Relaxed surfaces of N12Ti2Sr9Be4Ba (P21/m)

Miller indices refer to the conventional cell with roughly a = 7.7 Å, b = 3.9 Å, c = 31.6 Å, beta = 90.0°. A slab's termination, or an adsorbate's site, needn't be the most stable one. Unless it was free, the lattice is the bulk crystal's, which may come from another functional.

A (001) slab (2 Ba, 8 Be, 24 N, 18 Sr and 4 Ti atoms), relaxed in r2SCAN:
56
Lattice="3.8582 0 0 0 7.7271 0 0 0 44.9108" pbc="T T F"
Ba 0.965 0.961 7.713
Sr 0.965 4.824 7.95
N 2.894 2.95 8.219
N 2.894 6.699 8.219
Be 2.894 2.924 9.761
Be 2.894 6.729 9.761
N 2.894 2.898 11.301
N 2.894 6.759 11.302
Sr 0.965 0.965 11.529
Sr 0.965 4.828 11.568
Sr 2.894 2.89 13.852
Sr 2.894 6.766 13.852
N 0.965 0.965 14.103
N 0.965 4.829 14.112
Be 0.965 0.965 15.646
Be 0.965 4.829 15.654
N 0.965 0.966 17.187
N 0.965 4.829 17.194
Sr 2.894 2.898 17.408
Sr 2.894 6.761 17.408
Sr 0.965 0.966 19.807
Sr 0.965 4.829 19.809
N 2.894 2.897 19.959
N 2.894 6.762 19.959
Ti 2.894 2.897 21.786
Ti 2.894 6.761 21.786
N 2.894 0.966 22.452
N 0.965 2.898 22.459
N 2.894 4.83 22.452
N 0.965 6.761 22.458
Ti 0.965 0.966 23.125
Ti 0.965 4.83 23.124
N 0.965 0.965 24.952
N 0.965 4.83 24.952
Sr 2.894 2.898 25.102
Sr 2.894 6.761 25.104
Sr 0.965 0.966 27.503
Sr 0.965 4.829 27.503
N 2.894 2.898 27.716
N 2.894 6.761 27.723
Be 2.894 2.898 29.257
Be 2.894 6.762 29.265
N 2.894 2.899 30.799
N 2.894 6.762 30.808
Sr 0.965 0.961 31.059
Sr 0.965 4.837 31.059
Sr 2.894 2.899 33.343
Sr 2.894 6.762 33.382
N 0.965 0.968 33.609
N 0.965 4.829 33.61
Be 0.965 0.998 35.15
Be 0.965 4.803 35.15
N 0.965 1.028 36.692
N 0.965 4.777 36.692
Sr 2.894 2.903 36.961
Ba 2.894 6.766 37.198

A (21-1) slab (8 Ba, 32 Be, 96 N, 72 Sr and 16 Ti atoms), relaxed in r2SCAN:
224
Lattice="10.9203 0 0 -2.7315 31.5891 0 0 0 26.5642" pbc="T T F"
Ti 2.737 30.774 8.134
Ti 8.197 30.776 8.135
N 2.738 28.946 8.168
N 8.198 28.947 8.169
Sr 0.007 28.782 8.279
Sr 5.467 28.784 8.278
Be 5.466 24.66 8.544
Sr 2.737 26.464 8.499
Sr 8.196 26.466 8.5
Be 0.004 24.659 8.552
N 0.006 26.212 8.557
N 5.467 26.214 8.556
Sr 2.729 22.786 8.771
Sr 8.197 22.79 8.769
N 0.002 23.123 8.802
N 5.466 23.123 8.79
Ba 0.061 16.894 8.87
Be 8.122 18.765 8.893
Ba 8.162 14.627 9.021
N 8.04 17.216 9.016
Be 2.766 18.761 8.996
N 2.731 20.308 9.046
N 8.203 20.305 9.041
Sr -0.001 20.634 8.983
Sr 5.463 20.637 8.953
Sr 5.38 16.865 9.094
N 2.777 17.217 9.162
N -1.379 31.39 9.218
N 1.392 31.383 9.218
N 4.081 31.389 9.217
N 6.853 31.386 9.218
N 5.364 14.309 9.324
Sr 2.735 14.673 9.321
Be 0.047 12.789 9.408
Be 5.412 12.759 9.372
N 0.094 14.345 9.354
Sr 2.739 10.913 9.648
Sr 8.193 10.908 9.668
N 5.47 11.238 9.674
N 0 11.262 9.676
Sr 5.467 8.749 9.843
Sr 0.004 8.765 9.848
Be 2.734 6.859 9.891
Be 8.197 6.853 9.893
N 2.733 8.417 9.927
N 8.199 8.41 9.931
Sr 0.005 5.059 10.141
Sr 5.466 5.055 10.141
N 2.736 5.317 10.115
N 8.195 5.311 10.115
Sr 2.735 2.733 10.198
Sr 8.196 2.731 10.198
N 0.006 2.572 10.394
N 5.465 2.57 10.392
Ti 0.007 0.747 10.504
Ti 5.466 0.746 10.503
Ti 0.005 30.974 10.623
Ti 5.465 30.975 10.622
Sr 2.735 29.068 10.924
Sr 8.196 29.069 10.925
N 0.005 29.153 10.851
N 5.465 29.154 10.85
N 2.736 26.428 11.113
N 8.195 26.429 11.113
Sr 0.005 26.626 11.139
Sr 5.466 26.63 11.138
Be 2.733 24.891 11.226
Be 8.196 24.893 11.227
N 2.732 23.352 11.336
N 8.196 23.354 11.336
Sr 0.005 23.121 11.413
Sr 5.462 23.134 11.401
N 5.352 17.495 11.644
Be 5.406 19.028 11.607
N 0 20.539 11.596
N 5.469 20.569 11.587
Sr 2.738 20.778 11.631
Sr 8.187 20.794 11.627
N 0.075 17.459 11.72
Be 0.047 18.997 11.666
Sr 2.694 17.186 11.787
Ba 8.217 17.246 11.758
N 1.366 0.201 11.919
N 4.106 0.203 11.919
N 6.826 0.202 11.919
N 9.566 0.203 11.919
N 2.652 14.547 11.928
N 8.284 14.534 11.955
Ba 5.477 14.783 12.008
Sr 0 14.862 11.958
Be 2.689 13.015 12.063
Be 8.246 13.001 12.081
N 2.741 11.48 12.216
N 8.19 11.465 12.218
Sr 5.465 11.241 12.294
Sr 0.008 11.274 12.293
N 0.008 8.681 12.473
N 5.464 8.67 12.473
Sr 2.734 8.907 12.499
Sr 8.198 8.902 12.505
Be 0.006 7.142 12.576
Be 5.465 7.131 12.577
Sr 2.736 5.371 12.726
Sr 8.195 5.37 12.726
N 0.005 5.604 12.683
N 5.465 5.595 12.684
N 2.735 2.824 12.956
N 8.196 2.824 12.957
Sr 0.005 2.964 12.992
Sr 5.465 2.961 12.992
Ti 2.735 1.01 13.176
Ti 8.196 1.01 13.176
Ti 2.734 31.286 13.388
Ti 8.195 31.286 13.388
Sr 0.005 29.332 13.572
Sr 5.465 29.335 13.572
N 2.734 29.472 13.608
N 8.195 29.472 13.609
Sr 2.735 26.925 13.838
Sr 8.195 26.924 13.838
N 0.005 26.691 13.882
N 5.465 26.701 13.881
Be 0.003 25.154 13.988
Be 5.466 25.164 13.987
Sr 2.732 23.394 14.059
Sr 8.196 23.388 14.066
N 0.002 23.614 14.091
N 5.466 23.626 14.091
N 2.74 20.831 14.346
N 8.189 20.816 14.348
Sr 0.002 21.022 14.272
Sr 5.465 21.054 14.27
Be 2.685 19.294 14.483
Be 8.241 19.28 14.501
N 1.375 0.505 14.645
N 4.096 0.504 14.645
N 6.835 0.504 14.646
N 9.556 0.504 14.646
Sr 0.009 17.434 14.607
Ba 5.454 17.512 14.556
N 8.278 17.749 14.636
N 2.646 17.762 14.609
N -0.065 14.837 14.845
Ba 2.713 15.05 14.807
Sr 8.236 15.109 14.777
Sr 2.743 11.502 14.938
Sr 8.192 11.518 14.934
Be -0.037 13.299 14.898
N 5.579 14.8 14.92
N 5.461 11.726 14.977
N 0.01 11.757 14.968
Be 5.524 13.267 14.957
N 2.734 8.942 15.228
N 8.199 8.943 15.228
Sr 0.005 9.174 15.151
Sr 5.468 9.161 15.163
Be 2.734 7.403 15.337
Be 8.197 7.405 15.338
Sr 0.004 5.67 15.425
Sr 5.465 5.666 15.426
N 2.735 5.867 15.451
N 8.194 5.868 15.451
Sr 2.734 3.227 15.639
Sr 8.195 3.228 15.64
N 0.005 3.143 15.713
N 5.465 3.141 15.714
Ti 0.005 1.322 15.942
Ti 5.465 1.321 15.942
Ti 0.003 31.549 16.06
Ti 5.464 31.55 16.061
N 0.004 29.724 16.17
N 5.465 29.726 16.172
N 2.736 26.984 16.449
N 8.195 26.979 16.449
Sr 0.005 27.236 16.423
Sr 5.465 27.241 16.423
Sr 2.734 29.564 16.367
Sr 8.195 29.562 16.366
N 2.731 23.885 16.633
N 8.197 23.879 16.637
Sr 0.006 23.53 16.717
Sr 5.463 23.547 16.721
Be 2.733 25.442 16.671
Be 8.196 25.437 16.673
N 0.01 21.033 16.888
N 5.46 21.058 16.89
Sr 2.738 21.388 16.896
Sr 8.192 21.383 16.916
Sr 8.195 17.623 17.243
N -0.084 17.951 17.21
N 5.566 17.987 17.24
Be -0.037 19.506 17.156
Be 5.518 19.537 17.192
N 1.389 0.906 17.347
N 4.078 0.91 17.346
N 6.85 0.907 17.348
N 9.538 0.913 17.346
N 8.153 15.079 17.402
N 2.727 11.991 17.524
N 8.199 11.987 17.518
N 2.89 15.08 17.548
Sr 5.55 15.431 17.47
Ba 2.768 17.669 17.543
Sr 0.011 11.661 17.581
Sr 5.467 11.659 17.611
Be 8.164 13.535 17.568
Be 2.808 13.531 17.671
Ba -0.051 15.402 17.694
N 0.008 9.173 17.762
N 5.465 9.172 17.774
Sr 2.733 9.506 17.795
Sr 8.201 9.509 17.793
N 0.004 6.083 18.007
N 5.463 6.082 18.008
Be 0.006 7.637 18.013
Be 5.464 7.635 18.021
Sr 2.734 5.83 18.064
Sr 8.193 5.832 18.065
Sr 0.003 3.513 18.285
Sr 5.463 3.512 18.286
Ti 2.733 1.52 18.429
Ti 8.193 1.521 18.43
N 2.732 3.348 18.395
N 8.192 3.35 18.396

A (211) slab (8 Ba, 32 Be, 96 N, 72 Sr and 16 Ti atoms), relaxed in r2SCAN:
224
Lattice="10.9203 0 0 2.7211 31.59 0 0 0 26.564" pbc="T T F"
Ti 2.73 1.286 8.135
Ti 8.191 1.288 8.135
N 2.73 3.113 8.169
N 8.192 3.116 8.171
Sr 5.46 3.277 8.28
Sr 10.92 3.28 8.28
Sr 2.731 5.594 8.501
Sr 8.189 5.599 8.501
Be 10.919 7.404 8.548
N 5.459 5.845 8.557
N 10.921 5.85 8.557
Be 5.462 7.398 8.55
N 5.464 8.934 8.8
N 10.918 8.941 8.796
Sr 2.733 9.265 8.767
Sr 8.188 9.279 8.774
Ba 5.421 15.188 8.822
Be 2.674 13.285 8.928
Sr 5.457 11.423 8.98
Sr 10.923 11.428 8.956
N 2.736 11.741 9.04
N 8.185 11.761 9.045
Be 8.228 13.307 8.971
N 2.623 14.828 9.081
N 8.271 14.856 9.116
Sr 10.913 15.182 9.132
Ba 8.238 17.447 9.068
N 1.385 0.675 9.218
N 4.074 0.673 9.218
N 6.846 0.678 9.218
N 9.534 0.673 9.217
Sr 2.639 17.38 9.282
N 5.3 17.743 9.254
Be 5.378 19.295 9.337
N 10.957 17.723 9.402
Be 10.942 19.276 9.433
Sr 2.716 21.153 9.646
N 5.455 20.808 9.673
N 10.904 20.807 9.678
Sr 8.172 21.149 9.669
Sr 5.448 23.306 9.844
Sr 10.903 23.301 9.845
N 2.718 23.649 9.921
N 8.175 23.646 9.932
Be 2.718 25.207 9.886
Be 8.177 25.204 9.894
N 2.718 26.748 10.114
N 8.178 26.746 10.115
Sr 5.448 27.005 10.14
Sr 10.909 27.004 10.139
Sr 2.719 29.33 10.196
Sr 8.179 29.328 10.199
N 5.449 29.491 10.393
N 10.909 29.491 10.391
Ti 5.45 31.316 10.504
Ti 10.91 31.316 10.503
Ti 5.459 1.087 10.623
Ti 10.919 1.087 10.622
N 5.459 2.907 10.852
N 10.919 2.908 10.851
Sr 2.729 2.991 10.926
Sr 8.189 2.995 10.926
Sr 5.459 5.433 11.14
Sr 10.92 5.434 11.14
N 2.73 5.628 11.114
N 8.189 5.638 11.114
Be 2.729 7.164 11.228
Be 8.192 7.175 11.228
N 2.728 8.702 11.336
N 8.194 8.714 11.339
Sr 5.463 8.931 11.411
Sr 10.919 8.939 11.405
Sr 2.729 11.26 11.628
Sr 8.193 11.293 11.63
N 5.455 11.501 11.593
N 10.926 11.523 11.591
Be 10.87 13.065 11.628
Be 5.507 13.042 11.653
N 5.542 14.579 11.708
N 10.832 14.602 11.678
Ba 2.736 14.811 11.797
Sr 8.179 14.895 11.757
N 1.368 0.27 11.919
N 4.089 0.269 11.92
N 6.828 0.267 11.919
N 9.549 0.27 11.918
N 2.612 17.555 11.901
Sr 10.873 17.217 11.992
Ba 5.475 17.276 11.968
N 8.253 17.502 11.966
Be 2.663 19.082 12.046
Be 8.222 19.036 12.092
N 2.722 20.615 12.215
N 8.173 20.575 12.218
Sr 5.44 20.813 12.292
Sr 10.911 20.798 12.294
Sr 2.715 23.168 12.497
Sr 8.178 23.15 12.506
N 5.449 23.387 12.472
N 10.903 23.386 12.471
Be 5.449 24.926 12.576
Be 10.905 24.925 12.574
N 5.448 26.463 12.682
N 10.909 26.462 12.682
Sr 2.718 26.693 12.724
Sr 8.179 26.689 12.725
Sr 5.449 29.099 12.992
Sr 10.909 29.099 12.991
N 2.719 29.238 12.954
N 8.179 29.237 12.956
Ti 2.719 31.052 13.175
Ti 8.179 31.051 13.176
Ti 2.728 0.774 13.389
Ti 8.188 0.775 13.388
N 2.729 2.588 13.61
N 8.189 2.59 13.608
Sr 5.459 2.727 13.573
Sr 10.919 2.727 13.572
Sr 2.729 5.133 13.84
Sr 8.189 5.138 13.839
N 5.459 5.364 13.882
N 10.92 5.364 13.882
Be 5.462 6.901 13.99
Be 10.918 6.901 13.988
N 5.464 8.441 14.093
N 10.918 8.44 14.092
Sr 2.733 8.659 14.067
Sr 8.19 8.676 14.058
Sr 5.457 11.029 14.27
Sr 10.927 11.013 14.272
N 2.725 11.212 14.349
N 8.194 11.251 14.346
Be 2.784 12.744 14.518
Be 8.145 12.79 14.472
N 8.115 14.324 14.598
Sr 5.495 14.61 14.572
Ba 10.893 14.55 14.596
N 4.079 31.556 14.645
N 6.819 31.556 14.646
N 9.539 31.559 14.645
N 12.279 31.557 14.644
N 2.836 14.271 14.663
Sr 8.189 16.931 14.807
Ba 2.712 17.016 14.767
N 5.536 17.225 14.886
N 10.826 17.248 14.856
Be 5.497 18.761 14.936
Be 10.861 18.784 14.911
Sr 8.175 20.533 14.934
Sr 2.718 20.566 14.936
N 5.442 20.304 14.973
N 10.912 20.325 14.971
Sr 5.449 22.887 15.159
Sr 10.904 22.896 15.153
N 2.719 23.124 15.228
N 8.174 23.112 15.225
Be 2.719 24.662 15.336
Be 8.176 24.651 15.336
N 2.718 26.198 15.45
N 8.178 26.188 15.45
Sr 5.447 26.392 15.424
Sr 10.909 26.394 15.424
Sr 2.718 28.835 15.638
Sr 8.178 28.832 15.638
N 5.449 28.918 15.713
N 10.908 28.919 15.712
Ti 5.449 30.739 15.942
Ti 10.908 30.74 15.941
Ti 5.458 0.51 16.061
Ti 10.918 0.511 16.06
N 5.458 2.335 16.172
N 10.918 2.336 16.171
Sr 2.729 2.496 16.368
Sr 8.189 2.498 16.365
Sr 5.459 4.822 16.425
Sr 10.92 4.821 16.424
N 8.189 5.08 16.449
N 2.729 5.078 16.45
N 2.73 8.177 16.643
N 8.193 8.18 16.632
Be 2.73 6.619 16.678
Be 8.191 6.623 16.67
Sr 5.464 8.526 16.719
Sr 10.919 8.521 16.72
Sr 2.731 10.673 16.918
Sr 8.196 10.677 16.895
N 5.464 11.019 16.885
N 10.912 11.019 16.891
Be 5.425 12.551 17.131
Be 10.99 12.531 17.227
N 5.41 14.103 17.162
N 11.067 14.084 17.31
Sr 2.808 14.447 17.282
N 9.522 31.148 17.346
N 4.062 31.151 17.346
N 6.834 31.153 17.347
N 12.294 31.153 17.345
Sr 5.455 16.644 17.432
N 8.097 16.97 17.448
Ba 8.13 14.379 17.496
N 2.824 16.998 17.483
N 2.712 20.086 17.524
N 8.182 20.066 17.519
Be 2.773 18.542 17.636
Be 8.14 18.519 17.593
Sr 5.444 20.399 17.608
Sr 10.911 20.403 17.584
Ba 10.947 16.638 17.742
Sr 8.18 22.548 17.79
Sr 2.715 22.562 17.797
N 5.449 22.886 17.768
N 10.904 22.893 17.764
Be 5.448 24.423 18.016
Be 10.906 24.428 18.014
N 5.446 25.976 18.007
N 10.908 25.982 18.007
Sr 2.717 26.233 18.063
Sr 8.178 26.228 18.063
Sr 5.447 28.546 18.284
Sr 10.907 28.55 18.284
N 2.717 28.713 18.395
N 8.176 28.71 18.393
Ti 2.718 30.541 18.429
Ti 8.177 30.538 18.429

A (210) slab (8 Ba, 32 Be, 96 N, 72 Sr and 16 Ti atoms), relaxed in r2SCAN:
224
Lattice="10.9203 0 0 -0.0052 31.4714 0 0 0 26.7201" pbc="T T F"
N 4.101 -0.001 8.14
N 9.548 31.457 8.14
Ba 10.887 14.606 8.968
Ba 2.785 16.875 9.014
Sr 0.072 2.754 9.214
Sr 5.532 2.756 9.211
Be 8.151 12.731 9.203
Be 2.785 12.76 9.241
Sr 8.104 16.824 9.242
N 10.764 17.169 9.189
Be 10.835 18.721 9.18
Sr 2.661 28.707 9.219
Sr 8.122 28.709 9.215
Be 0.059 6.851 9.276
Be 5.515 6.857 9.273
Sr 2.757 8.737 9.348
Sr 8.222 8.721 9.342
Sr 5.49 10.891 9.346
N 2.82 14.314 9.29
N 8.09 14.278 9.258
Sr 5.462 14.628 9.281
N 5.502 17.163 9.339
Be 5.48 18.712 9.282
Be 2.675 24.607 9.296
Be 8.136 24.609 9.288
Ti 2.915 0.771 9.357
Ti 8.373 0.768 9.356
N 2.87 2.609 9.44
N 8.329 2.607 9.436
Sr 2.812 5.071 9.378
Sr 8.273 5.066 9.377
N 0.084 5.304 9.403
N 5.546 5.31 9.402
N 0.03 8.398 9.411
N 5.483 8.405 9.406
Sr 0.023 10.887 9.37
N 2.75 11.223 9.411
N 8.223 11.199 9.408
N 10.906 20.246 9.435
N 5.433 20.251 9.44
Sr 2.701 20.572 9.4
Sr 8.165 20.576 9.372
Sr 5.428 22.732 9.373
Sr 10.895 22.734 9.372
N 2.703 23.061 9.438
N 8.168 23.062 9.426
N 2.647 26.155 9.415
N 8.108 26.156 9.414
Sr 5.381 26.394 9.389
Sr 10.84 26.394 9.39
N 5.323 28.855 9.441
N 10.784 28.854 9.444
Ti 5.28 30.694 9.357
Ti 10.739 30.692 9.356
N 1.364 31.467 10.427
N 6.824 31.467 10.428
N 9.56 -0.001 10.736
N 4.094 31.467 10.736
N 8.076 17.223 11.84
Be 0.064 12.729 11.933
Be 5.427 12.746 11.911
N 0.092 14.264 11.899
N 5.379 14.28 11.871
Sr 2.727 14.584 11.923
Ba 0.022 16.965 11.93
N 2.8 17.182 11.912
Be 8.12 18.754 11.907
Ti 0.037 0.688 11.988
Ti 5.496 0.688 11.988
N 0.054 2.501 11.971
N 5.513 2.502 11.97
Sr 2.79 2.708 12.026
Sr 8.25 2.703 12.025
Sr 0.066 5.095 11.987
Sr 5.527 5.097 11.986
N 2.802 5.318 11.991
N 8.262 5.308 11.991
Be 8.238 6.848 11.979
Be 2.78 6.86 11.979
N 2.761 8.4 11.961
N 8.216 8.387 11.96
Sr 0.033 8.622 12.011
Sr 5.488 8.629 12.004
Sr 2.758 10.993 12.019
Sr 8.216 10.958 12.019
N 0.021 11.187 11.966
N 5.492 11.205 11.963
Ba 8.205 14.499 11.971
Sr 5.418 16.903 11.957
Be 2.761 18.718 11.961
N 2.702 20.26 11.996
N 8.171 20.292 11.989
Sr 5.44 20.486 12.05
Sr 10.889 20.502 12.047
Sr 2.703 22.836 12.04
Sr 8.16 22.851 12.029
N 5.431 23.074 11.985
N 10.896 23.075 11.986
Be 5.412 24.614 11.996
Be 10.875 24.614 11.998
N 5.392 26.155 12.002
N 10.851 26.155 12.003
Sr 2.667 26.37 11.999
Sr 8.126 26.375 11.998
Sr 5.403 28.763 12.03
Sr 10.863 28.762 12.032
N 2.68 28.966 11.976
N 8.14 28.967 11.976
Ti 2.695 30.78 11.989
Ti 8.156 30.78 11.989
N 1.369 -0.002 13.322
N 6.829 -0.001 13.321
N 4.099 0.001 13.399
N 9.559 0 13.399
Ti 2.767 0.691 14.731
Ti 8.227 0.69 14.731
N 2.783 2.504 14.744
N 8.243 2.503 14.745
Sr 0.06 2.708 14.69
Sr 5.52 2.708 14.688
Sr 2.796 5.101 14.722
Sr 8.256 5.096 14.722
N 0.071 5.315 14.718
N 5.532 5.315 14.717
Be 0.051 6.857 14.724
Be 5.508 6.856 14.722
N 0.031 8.396 14.735
N 5.487 8.395 14.734
Sr 2.759 8.635 14.68
Sr 8.223 8.619 14.691
Sr 0.022 10.985 14.671
Sr 5.494 10.969 14.673
N 2.761 11.211 14.724
N 8.212 11.178 14.731
Ba 8.178 16.972 14.749
Sr 2.704 20.478 14.701
Sr 8.167 20.512 14.701
Sr 5.43 22.848 14.709
Sr 10.895 22.841 14.716
Be 2.682 24.61 14.741
Be 8.145 24.622 14.741
N 2.661 26.152 14.729
N 8.121 26.163 14.729
Sr 5.397 26.375 14.733
Sr 10.856 26.374 14.734
Sr 2.672 28.762 14.694
Sr 8.133 28.767 14.695
N 5.408 28.969 14.75
Ti 5.425 30.783 14.732
Ti 10.887 30.783 14.732
Be 8.263 12.717 14.813
Be 2.702 12.753 14.759
N 2.662 14.288 14.808
Ba 5.44 14.505 14.79
Sr 0.044 14.567 14.763
Sr 2.735 16.887 14.797
N 0.084 17.19 14.849
N 5.371 17.206 14.821
Be 0.035 18.725 14.809
Be 5.398 18.742 14.787
N 5.441 20.283 14.754
N 10.89 20.265 14.757
N 2.701 23.071 14.759
N 8.166 23.084 14.76
N 10.87 28.969 14.75
N 8.306 14.247 14.88
N 1.368 0.004 15.984
N 6.828 0 15.984
N 4.098 0.003 16.293
N 9.559 0.003 16.292
N 0.139 2.615 17.279
N 5.599 2.616 17.276
Sr 0.081 5.076 17.331
Sr 5.542 5.076 17.33
N 2.815 5.316 17.305
N 8.275 5.315 17.306
N 2.76 8.41 17.282
N 8.215 8.408 17.294
Sr 0.034 8.739 17.347
Sr 5.487 8.737 17.349
Sr 2.762 10.898 17.32
Sr 8.218 10.894 17.348
N 0.03 11.22 17.28
N 5.477 11.225 17.286
N 2.712 20.247 17.309
N 8.16 20.272 17.312
N 5.433 23.073 17.309
N 10.899 23.066 17.314
N 5.378 26.166 17.317
N 10.837 26.16 17.318
Sr 2.65 26.399 17.342
Sr 8.11 26.405 17.343
N 2.593 28.861 17.28
N 8.054 28.864 17.284
Ti 0.182 0.776 17.363
Ti 5.644 0.778 17.364
Be 2.788 6.863 17.424
Be 8.247 6.862 17.432
Be 10.903 12.758 17.438
N 10.88 14.307 17.381
Sr 0.001 16.843 17.439
N 2.642 17.157 17.43
Sr 5.439 20.584 17.351
Sr 10.893 20.579 17.374
Sr 2.705 22.733 17.372
Sr 8.161 22.75 17.378
Be 5.404 24.62 17.445
Be 10.867 24.613 17.447
Ti 2.548 30.7 17.363
Ti 8.01 30.703 17.364
Sr 2.801 2.763 17.501
Sr 8.261 2.761 17.505
Be 5.548 12.749 17.54
N 5.619 14.302 17.531
Sr 8.278 14.646 17.479
N 8.293 17.192 17.462
Be 2.678 18.71 17.479
Be 8.232 18.739 17.517
Sr 5.39 28.716 17.506
Sr 10.851 28.715 17.509
Ba 2.678 14.596 17.706
Ba 5.495 16.864 17.752
N 1.367 0 18.58
N 6.835 0.013 18.58

A (112) slab (8 Ba, 32 Be, 96 N, 72 Sr and 16 Ti atoms), relaxed in r2SCAN with the first 106 atoms held:
224
Lattice="8.6368 0 0 3.4405 32.2204 0 0 0 30.6808" pbc="T T F"
Ti 1.29 0.364 12.247
Be 6.472 8.034 12.164
Sr 8.189 24.46 12.232
N 9.061 12.482 12.256
N 5.609 1.02 12.391
N 6.473 9.541 12.495
Sr 3.88 6.132 12.629
Be 9.006 13.991 12.559
Sr 5.595 22.036 12.581
N 2.904 18.621 12.663
Sr 10.778 30.468 12.666
N 8.983 15.497 12.878
Sr 1.29 3.602 12.957
Sr 6.468 12.045 13.042
Be 2.946 20.117 13.014
Sr 8.188 27.937 12.994
N 5.601 24.531 13.132
N 3.019 0.829 13.233
Ti 7.337 1.486 13.376
Sr 3.881 9.6 13.391
N 3.011 21.612 13.375
N 1.291 6.157 13.518
Sr 9.036 18.098 13.476
Be 5.599 26.038 13.462
N 8.188 30.43 13.541
N 7.336 3.271 13.768
Be 1.288 7.663 13.848
Sr 6.488 15.603 13.833
N 5.597 27.543 13.791
N 3.876 12.088 13.934
Sr 3.006 24.1 13.918
Ti 8.188 32.214 13.933
N 0.428 0.651 14.077
N 1.287 9.17 14.177
Sr 7.337 5.763 14.315
Be 3.941 13.583 14.296
Sr 9.056 21.655 14.267
N 6.541 18.203 14.431
Sr 5.598 30.099 14.352
Sr 4.747 3.232 14.643
N 3.984 15.08 14.646
Sr 1.292 11.665 14.728
Sr 3.008 27.569 14.68
Be 6.518 19.71 14.75
N 9.052 24.159 14.814
N 6.475 0.46 14.918
Ti 2.157 1.116 15.062
Sr 7.336 9.24 15.078
N 6.464 21.218 15.053
Be 9.052 25.666 15.145
N 4.747 5.789 15.204
Ba 3.886 17.769 15.186
N 11.644 30.06 15.227
N 2.157 2.9 15.454
Be 4.748 7.294 15.536
Ba 9.915 15.191 15.495
N 9.054 27.171 15.476
N 7.337 11.742 15.628
Sr 6.465 23.72 15.603
Ti 11.644 31.844 15.618
N 3.885 0.28 15.762
N 4.749 8.802 15.867
Be 7.283 13.251 15.931
Sr 2.156 5.392 16.001
N 9.817 17.881 16.035
Sr 3.872 21.296 15.953
Sr 9.054 29.728 16.038
N 7.26 14.757 16.25
Sr 8.203 2.862 16.329
Sr 4.745 11.305 16.414
Be 9.86 19.378 16.385
Sr 6.464 27.197 16.366
N 3.877 23.791 16.503
N 1.295 0.089 16.604
Ti 5.613 0.746 16.748
N 9.924 20.872 16.746
Sr 2.158 8.86 16.762
Sr 7.312 17.358 16.847
Be 3.876 25.298 16.833
N 8.204 5.417 16.89
N 6.465 29.69 16.913
N 5.613 2.531 17.139
Be 8.202 6.923 17.219
Sr 4.765 14.863 17.205
N 3.873 26.803 17.162
N 2.153 11.348 17.306
Sr 9.92 23.36 17.29
Ti 6.464 31.474 17.304
N 10.782 32.131 17.448
N 8.2 8.43 17.549
Sr 7.333 20.915 17.638
Sr 5.613 5.023 17.687
Be 2.218 12.843 17.667
Sr 3.874 29.359 17.724
N 4.818 17.463 17.803
Sr 3.023 2.492 18.015
N 2.26 14.34 18.017
Sr 8.205 10.925 18.1
Be 4.795 18.97 18.122
Sr 9.921 26.829 18.052
N 7.328 23.419 18.186
N 8.192 31.941 18.29
Ti 0.433 0.376 18.434
Sr 5.612 8.5 18.449
N 4.74 20.478 18.425
Be 7.329 24.926 18.517
Sr 8.075 4.912 8.086
Sr 1.862 10.794 8.446
Ti 5.815 2.499 8.472
Ba 4.419 16.833 8.458
N 5.71 4.323 8.698
N 7.895 7.252 8.742
N 7.492 1.846 8.898
Be 8.079 8.77 8.863
N 1.835 13.199 9.104
Be 1.981 14.727 9.165
N 8.216 10.271 9.288
N 4.281 19.327 9.317
Sr 7.058 22.849 9.332
Sr 5.557 6.78 9.438
N 2.095 16.253 9.533
Be 4.525 20.833 9.548
Sr 3.128 4.21 9.723
Sr 8.138 12.764 9.814
Sr 9.651 28.679 9.773
N 4.885 1.752 9.86
N 6.998 25.226 10.024
Ti 0.411 2.174 10.094
Sr 5.702 10.412 10.14
N 4.753 22.273 10.126
Be 7.192 26.749 10.132
Sr 2.03 18.771 10.151
N 0.512 4.037 10.256
N 3.102 6.864 10.304
Be 3.056 8.401 10.364
N 9.705 31.101 10.363
N 3.083 9.953 10.549
Sr 8.27 16.423 10.516
N 7.337 28.262 10.541
Ti 6.471 0.655 10.553
N 2.129 1.481 10.697
Be 5.655 14.416 10.688
N 5.699 15.974 10.734
Sr 4.66 24.777 10.678
N 5.669 12.881 10.755
Sr 9.148 6.545 10.907
Sr 7.227 30.878 10.941
Sr 10.858 22.422 11.006
N 8.315 18.942 11.133
Sr 3.054 12.468 11.25
Sr 6.494 3.918 11.341
Be 8.265 20.468 11.255
Sr 4.832 28.356 11.433
Ba 5.63 18.626 11.527
N 8.235 22.006 11.466
N 8.174 1.3 11.554
N 10.85 24.863 11.629
Ti 3.856 1.85 11.659
Sr 9.079 9.973 11.743
Be 10.8 26.391 11.716
N 6.445 6.516 11.894
N 10.826 27.934 11.905
N 4.781 30.785 11.991
N 3.882 3.643 12.078
Ba 3.085 15.939 12.059
Ba 2.079 17.021 18.622
N 9.919 29.317 18.603
N 0.383 2.175 18.69
N 2.974 5.026 18.776
N 7.356 26.444 18.787
Sr 4.722 22.988 18.938
Be 3.001 6.569 18.965
Ti 9.945 31.11 19.022
N 2.951 8.098 19.052
N 5.627 31.66 19.127
Sr 8.969 4.605 19.248
N 5.566 10.955 19.215
Ba 8.171 14.334 19.154
Sr 7.307 29.043 19.34
Be 5.536 12.493 19.426
Sr 10.747 20.493 19.431
N 5.486 14.018 19.548
Sr 6.573 2.082 19.74
Sr 2.943 10.539 19.674
Sr 4.653 26.416 19.774
N 8.102 16.987 19.947
N 8.132 20.08 19.926
Sr 9.141 8.183 20.002
Be 8.145 18.544 19.993
N 11.672 31.479 19.984
Ti 3.889 0.085 20.128
N 6.464 4.698 20.14
N 10.717 23.007 20.131
Sr 5.531 16.538 20.165
N 4.096 1.86 20.318
Be 10.745 24.559 20.317
N 10.699 26.097 20.376
N 4.652 28.924 20.425
Be 6.609 6.212 20.548
Sr 3.134 14.189 20.53
Sr 8.099 22.548 20.541
N 9.048 10.687 20.555
Ti 4.753 30.786 20.586
N 6.803 7.734 20.656
N 8.916 31.208 20.821
Sr 4.15 4.281 20.908
Sr 5.663 20.197 20.867
Sr 10.673 28.75 20.958
Be 9.276 12.127 21.132
N 3.069 16.707 21.148
Sr 8.244 26.18 21.243
Sr 6.743 10.111 21.349
N 9.52 13.633 21.364
N 5.585 22.689 21.393
Be 3.184 18.233 21.516
N 3.329 19.761 21.577
Be 5.722 24.19 21.818
N 6.309 31.115 21.783
N 5.906 25.709 21.939
N 8.091 28.638 21.983
Ba 9.382 16.127 22.223
Sr 3.302 22.166 22.235
Ti 7.986 30.461 22.209
Sr 5.725 28.048 22.595
